Relaxed crystal structures

LiAlO2 (C2/m), relaxed in r2SCAN:
{"group": "C2/m", "cell": {"a": 4.921, "b": 13.714, "c": 4.986, "beta": 112.61}, "sites": [["Al", "2a", 0, 0, 0], ["Al", "4g", 0, 0.3966, 0], ["Li", "4g", 0, 0.1997, 0], ["Li", "2d", 0, 0.5, 0.5], ["Al", "4h", 0, 0.3002, 0.5], ["Li", "4h", 0, 0.0955, 0.5], ["O", "8j", 0.2692, 0.1009, 0.2303], ["O", "8j", 0.2276, 0.3001, 0.273], ["O", "4i", 0.2562, 0.5, 0.2113]]}

LiAlO2 (C2/m), relaxed in r2SCAN:
{"group": "C2/m", "cell": {"a": 5.005, "b": 8.242, "c": 4.892, "beta": 112.23}, "sites": [["Li", "2a", 0, 0, 0], ["Al", "4g", 0, 0.3274, 0], ["Al", "2d", 0, 0.5, 0.5], ["Li", "4h", 0, 0.1588, 0.5], ["O", "8j", 0.2687, 0.168, 0.2314], ["O", "4i", 0.2098, 0.5, 0.2554]]}
